Relaxed crystal structures

SnP2S6 (R3), relaxed in HSE06:
{"group": "R3", "cell": {"a": 6.072, "c": 22.013}, "sites": [["Sn", "3a", 0, 0, 0], ["P", "3a", "1/3", "2/3", 0.05], ["P", "3a", "1/3", "2/3", -0.0502], ["S", "9b", 0.3148, -0.0224, 0.0753], ["S", "9b", 0.0226, -0.3142, -0.0754]]}

ZnInPS (Pmn21), relaxed in HSE06:
{"group": "Pmn2_1", "cell": {"a": 4.039, "b": 8.037, "c": 5.639}, "sites": [["In", "2a", 0, 0.875, 0], ["P", "2a", 0, 0.1412, 0.7623], ["Zn", "2a", 0, 0.3795, 0.0059], ["S", "2a", 0, 0.6126, 0.7439]]}

ZnInPS (Pmn21), relaxed in HSE06:
{"group": "Pmn2_1", "cell": {"a": 4.032, "b": 16.06, "c": 5.65}, "sites": [["In", "2a", 0, 0.932, -0.0146], ["In", "2a", 0, 0.1972, 0], ["P", "2a", 0, 0.0666, 0.7501], ["P", "2a", 0, 0.7957, 0.7609], ["Zn", "2a", 0, 0.676, 0.0014], ["Zn", "2a", 0, 0.4425, 0.0098], ["S", "2a", 0, 0.3279, 0.7418], ["S", "2a", 0, 0.5577, 0.7467]]}

Zn3GeP2S2 (Pmc21), relaxed in HSE06:
{"group": "Pmc2_1", "cell": {"a": 3.816, "b": 13.349, "c": 6.307}, "sites": [["Ge", "2a", 0, 0.0793, 0], ["Zn", "2b", 0.5, 0.3336, 0.0216], ["Zn", "2a", 0, 0.583, 0.0212], ["Zn", "2b", 0.5, 0.8353, 0.0023], ["P", "2a", 0, 0.0827, 0.3705], ["P", "2b", 0.5, 0.833, 0.381], ["S", "2b", 0.5, 0.3341, 0.394], ["S", "2a", 0, 0.5826, 0.3946]]}

MgInPS (Pmn21), relaxed in HSE06:
{"group": "Pmn2_1", "cell": {"a": 4.108, "b": 16.344, "c": 5.799}, "sites": [["In", "2a", 0, 0.9344, -0.025], ["In", "2a", 0, 0.1882, -0.005], ["P", "2a", 0, 0.0644, 0.7318], ["P", "2a", 0, 0.8027, 0.7444], ["Mg", "2a", 0, 0.6798, 0.0071], ["Mg", "2a", 0, 0.439, 0.0144], ["S", "2a", 0, 0.3201, 0.7498], ["S", "2a", 0, 0.5584, 0.7542]]}

Pd3P2S8 (P-3m1), relaxed in HSE06:
{"group": "P-3m1", "cell": {"a": 7.188, "c": 7.488}, "sites": [["Pd", "3e", 0.5, 0, 0], ["P", "2d", "1/3", "2/3", 0.3115], ["S", "2d", "1/3", "2/3", 0.5655], ["S", "6i", 0.1868, 0.3736, 0.1708]]}

ZnInPS (Pca21), relaxed in HSE06:
{"group": "Pca2_1", "cell": {"a": 6.923, "b": 8.029, "c": 6.573}, "sites": [["In", "4a", 0.0824, 0.1269, 0], ["P", "4a", 0.0718, 0.1415, 0.3828], ["Zn", "4a", 0.0878, 0.6203, 0.007], ["S", "4a", 0.0905, 0.611, 0.3736]]}
